Relaxed structures from a DFT study of gaseous SbOCl3; name: trichlorooxoantimony

They can include metastable forms and fragments. An ion may have rearranged or come apart. Learned potentials proposed many of the starting structures.

The neutral form of SbOCl3 (3 Cl, 1 O and 1 Sb atoms, singlet), relaxed in ωB97X-D3(BJ):
5
pbc="F F F"
Sb 0.06 -0.247 0.014
O 0.482 -1.977 0.109
Cl 0.078 0.694 -2.057
Cl 1.387 1.191 1.175
Cl -2.007 0.339 0.759

The cation of SbOCl3 (3 Cl, 1 O and 1 Sb atoms, charge +1, doublet), relaxed in ωB97X-D3(BJ):
5
pbc="F F F"
Sb -0.009 0.009 -0.014
O -1.799 0.461 -0.557
Cl 1.157 1.875 0.255
Cl 0.937 -1.251 -1.573
Cl -0.286 -1.094 1.888

The anion of SbOCl3 (3 Cl, 1 O and 1 Sb atoms, charge -1, doublet), relaxed in ωB97X-D3(BJ):
5
pbc="F F F"
Sb 0.263 -0.09 -0.043
O 0.364 -1.884 0.182
Cl 0.211 0.411 -2.499
Cl 1.167 1.038 2.005
Cl -2.004 0.525 0.355
